Relaxed crystal structures

Rh3Cu (P4/nmm), relaxed in r2SCAN:
{"group": "P4/nmm", "origin": 2, "cell": {"a": 2.688, "c": 14.619}, "sites": [["Cu", "2c", 0.25, 0.25, 0.0548], ["Rh", "2c", 0.25, 0.25, 0.8221], ["Rh", "2c", 0.25, 0.25, 0.3046], ["Rh", "2c", 0.25, 0.25, 0.5656]]}

ScRh3Au2 (P-3m1), relaxed in r2SCAN:
{"group": "P-3m1", "cell": {"a": 5.593, "c": 13.951}, "sites": [["Au", "2d", "1/3", "2/3", 0.0934], ["Au", "6i", 0.8329, 0.1671, 0.0914], ["Sc", "2c", 0, 0, 0.2663], ["Rh", "6i", 0.4978, 0.5022, 0.2621], ["Sc", "2d", "2/3", "1/3", 0.4175], ["Rh", "6i", 0.1665, 0.8335, 0.421]]}

ThRh3Au2 (P-3m1), relaxed in r2SCAN:
{"group": "P-3m1", "cell": {"a": 5.802, "c": 14.35}, "sites": [["Au", "2d", "1/3", "2/3", 0.0927], ["Au", "6i", 0.8302, 0.1698, 0.083], ["Th", "2c", 0, 0, 0.2624], ["Rh", "6i", 0.496, 0.504, 0.2521], ["Th", "2d", "2/3", "1/3", 0.412], ["Rh", "6i", 0.1692, 0.8308, 0.4202]]}

HfRh4Zn2 (Cmmm), relaxed in r2SCAN:
{"group": "Cmmm", "cell": {"a": 3.997, "b": 25.255, "c": 4}, "sites": [["Rh", "2b", 0.5, 0, 0], ["Rh", "2d", 0, 0, 0.5], ["Hf", "4i", 0, 0.0754, 0], ["Rh", "4j", 0, 0.423, 0.5], ["Rh", "4i", 0, 0.3497, 0], ["Rh", "4j", 0, 0.1511, 0.5], ["Zn", "4i", 0, 0.2145, 0], ["Zn", "4j", 0, 0.2847, 0.5]]}

TaRh4Zn2 (Cmmm), relaxed in r2SCAN:
{"group": "Cmmm", "cell": {"a": 3.938, "b": 25.435, "c": 3.938}, "sites": [["Rh", "2b", 0.5, 0, 0], ["Rh", "2d", 0, 0, 0.5], ["Ta", "4i", 0, 0.0756, 0], ["Rh", "4j", 0, 0.4255, 0.5], ["Rh", "4i", 0, 0.3533, 0], ["Rh", "4j", 0, 0.1475, 0.5], ["Zn", "4i", 0, 0.2138, 0], ["Zn", "4j", 0, 0.2867, 0.5]]}

ThRh3Au2 (Cmmm), relaxed in r2SCAN:
{"group": "Cmmm", "cell": {"a": 4.247, "b": 34.848, "c": 4.242}, "sites": [["Th", "2a", 0, 0, 0], ["Rh", "2c", 0.5, 0, 0.5], ["Rh", "4i", 0, 0.4441, 0], ["Rh", "4j", 0, 0.056, 0.5], ["Th", "4i", 0, 0.115, 0], ["Au", "4j", 0, 0.3866, 0.5], ["Rh", "4i", 0, 0.3299, 0], ["Rh", "4j", 0, 0.1691, 0.5], ["Au", "4i", 0, 0.2233, 0], ["Au", "4j", 0, 0.2787, 0.5]]}

ThRh2Au (P4/mmm), no spin, relaxed in r2SCAN:
{"group": "P4/mmm", "cell": {"a": 4.323, "c": 3.906}, "sites": [["Th", "1a", 0, 0, 0], ["Au", "1c", 0.5, 0.5, 0], ["Rh", "2e", 0, 0.5, 0.5]]}

Rh8Cu3 (R-3m), relaxed in r2SCAN:
{"group": "R-3m", "cell": {"a": 2.673, "c": 70.576}, "sites": [["Cu", "3a", 0, 0, 0], ["Rh", "6c", 0, 0, 0.0918], ["Cu", "6c", 0, 0, 0.1806], ["Rh", "6c", 0, 0, 0.2725], ["Rh", "6c", 0, 0, 0.3632], ["Rh", "6c", 0, 0, 0.4562]]}

ThRh3Ag2 (P-3m1), relaxed in r2SCAN:
{"group": "P-3m1", "cell": {"a": 5.787, "c": 14.361}, "sites": [["Ag", "2d", "1/3", "2/3", 0.0913], ["Ag", "6i", 0.829, 0.171, 0.0801], ["Th", "2c", 0, 0, 0.2635], ["Rh", "6i", 0.4961, 0.5039, 0.2508], ["Th", "2d", "2/3", "1/3", 0.4104], ["Rh", "6i", 0.1696, 0.8304, 0.4206]]}

ZrRh3Au2 (P-3m1), relaxed in r2SCAN:
{"group": "P-3m1", "cell": {"a": 5.631, "c": 13.968}, "sites": [["Au", "2d", "1/3", "2/3", 0.0896], ["Au", "6i", 0.8331, 0.1669, 0.0909], ["Zr", "2c", 0, 0, 0.2689], ["Rh", "6i", 0.4974, 0.5026, 0.2595], ["Zr", "2d", "2/3", "1/3", 0.4139], ["Rh", "6i", 0.1679, 0.8321, 0.4209]]}

ZrRh3Au2 (P-3m1), relaxed in r2SCAN:
{"group": "P-3m1", "cell": {"a": 5.616, "c": 28.113}, "sites": [["Au", "2d", "1/3", "2/3", 0.0445], ["Au", "6i", 0.8333, 0.1667, 0.0457], ["Au", "2c", 0, 0, 0.1348], ["Au", "6i", 0.4996, 0.5004, 0.1361], ["Zr", "2d", "2/3", "1/3", 0.224], ["Rh", "6i", 0.1648, 0.8352, 0.2199], ["Zr", "2d", "1/3", "2/3", 0.298], ["Rh", "6i", 0.8338, 0.1662, 0.2998], ["Zr", "2c", 0, 0, 0.3806], ["Rh", "6i", 0.4993, 0.5007, 0.3793], ["Zr", "2d", "2/3", "1/3", 0.4593], ["Rh", "6i", 0.1669, 0.8331, 0.4599]]}

ZrRh3Au2 (R3m), relaxed in r2SCAN:
{"group": "R3m", "cell": {"a": 5.186, "c": 12.737}, "sites": [["Zr", "3a", 0, 0, 0], ["Au", "3a", 0, 0, 0.2429], ["Au", "3a", 0, 0, 0.6197], ["Rh", "9b", 0.4991, 0.5009, 0.1197]]}
